Relaxed surfaces of RuB3 (P-6m2)

Miller indices refer to the conventional cell with roughly a = 2.9 Å, c = 4.6 Å. A slab's termination, or an adsorbate's site, needn't be the most stable one. Unless it was free, the lattice is the bulk crystal's, which may come from another functional.

A (10-10) slab (18 B and 6 Ru atoms), relaxed in r2SCAN with the first 8 atoms held:
24
Lattice="2.8902 0 0 0 4.5445 0 0 0 27.7693" pbc="T T F"
Ru 0 0 12.216
B 0 2.272 12.216
B 1.445 1.466 13.05
B 1.445 3.079 13.05
Ru 1.445 0 14.719
B 1.445 2.272 14.719
B 0 1.466 15.553
B 0 3.079 15.553
B 0 2.272 7.34
Ru 0 0 7.394
B 1.445 1.45 7.978
B 1.445 3.095 7.978
Ru 1.445 0 9.746
B 1.445 2.272 9.726
B 0 1.463 10.545
B 0 3.081 10.545
Ru 0 0 17.199
B 0 2.272 17.258
B 1.445 1.444 18.04
B 1.445 3.1 18.04
Ru 1.445 0 19.724
B 1.445 2.272 19.97
B 0 1.453 20.496
B 0 3.092 20.496

A (10-11) slab (21 B and 7 Ru atoms), relaxed in r2SCAN with the first 12 atoms held:
28
Lattice="2.8902 0 0 1.4451 5.1882 0 0 0 28.6946" pbc="T T F"
B 1.445 4.763 11.595
B 2.89 3.654 11.937
Ru 2.89 1.566 12.691
B 2.89 5.067 12.715
B 2.89 3.556 13.787
B 1.445 2.447 14.129
Ru 1.445 0.358 14.884
B 1.445 3.86 14.907
B 1.445 2.348 15.98
B 2.89 1.239 16.321
B 2.89 2.652 17.1
Ru 1.445 4.339 17.076
B 2.89 1.787 7.44
B 1.445 0.785 7.536
B 1.445 2.319 8.165
Ru 2.89 3.932 8.418
B 1.445 0.796 9.37
B 1.445 4.841 9.738
B 2.89 1.093 10.52
Ru 1.445 2.75 10.522
B 2.89 1.104 18.206
B 1.445 0.011 18.477
B 1.445 1.494 19.258
Ru 2.89 3.155 19.253
B 2.89 4.799 20.719
B 1.445 3.811 20.823
Ru 1.445 1.701 21.287
B 2.89 0.226 21.453

A (20-21) slab (27 B and 9 Ru atoms), relaxed in r2SCAN with the first 14 atoms held:
36
Lattice="2.8902 0 0 1.4451 9.4273 0 0 0 25.0912" pbc="T T F"
B 2.89 2.082 10.642
B 1.445 5.908 10.83
B 2.89 4.908 11.42
Ru 1.445 8.098 11.433
B 2.89 6.464 11.848
B 2.89 0.862 12.036
Ru 2.89 3.052 12.64
B 2.89 9.29 12.627
B 1.445 1.418 13.055
B 2.89 5.243 13.243
B 1.445 4.244 13.833
Ru 2.89 7.434 13.846
B 1.445 5.799 14.261
B 1.445 0.197 14.45
B 2.89 2.027 7.511
B 1.445 1.075 7.818
Ru 2.89 4.289 8.006
B 1.445 2.702 8.095
B 2.89 6.542 8.521
B 1.445 5.571 8.913
Ru 2.89 8.736 9.116
B 1.445 7.169 9.341
B 1.445 1.519 9.612
B 2.89 0.513 10.207
Ru 1.445 3.707 10.278
Ru 1.445 2.423 15.02
B 1.445 8.595 14.968
B 2.89 0.803 15.397
B 1.445 4.523 15.829
Ru 1.445 6.767 16.242
B 2.89 3.538 16.362
B 2.89 5.175 16.591
Ru 2.89 1.52 17.272
B 2.89 7.867 17.432
B 1.445 8.707 17.494
B 1.445 0.117 17.824

A (21-30) slab (33 B and 11 Ru atoms), relaxed in r2SCAN with the first 16 atoms held:
44
Lattice="4.5445 0 0 0 7.6468 0 0 0 24.1958" pbc="T T F"
B 1.466 6.554 10.363
B 3.079 6.554 10.363
Ru 0 3.277 10.994
B 2.272 3.277 10.994
B 1.466 1.639 11.31
B 3.079 1.639 11.31
Ru 0 6.008 11.94
B 2.272 6.008 11.94
B 1.466 4.37 12.256
B 3.079 4.37 12.256
Ru 0 1.092 12.886
B 2.272 1.092 12.886
B 1.466 7.101 13.202
B 3.079 7.101 13.202
Ru 0 3.823 13.832
B 2.272 3.823 13.832
B 2.272 7.523 7.331
Ru 0 7.538 7.408
B 1.463 6.018 7.582
B 3.081 6.018 7.582
Ru 0 2.667 8.31
B 2.272 2.68 8.257
B 1.442 1.105 8.399
B 3.103 1.105 8.399
Ru 0 5.406 9.109
B 2.272 5.437 9.07
B 1.454 3.813 9.387
B 3.091 3.813 9.387
Ru 0 0.54 10.058
B 2.272 0.538 10.052
B 1.429 2.18 14.111
B 3.116 2.18 14.111
Ru 0 6.503 14.825
B 2.272 6.587 14.817
B 1.448 4.91 15.141
B 3.097 4.91 15.141
Ru 0 1.584 15.638
B 1.44 7.635 15.942
B 3.105 7.635 15.942
Ru 0 4.204 16.574
B 2.272 4.153 16.602
B 2.272 1.256 16.711
B 1.444 2.721 16.914
B 3.101 2.721 16.914
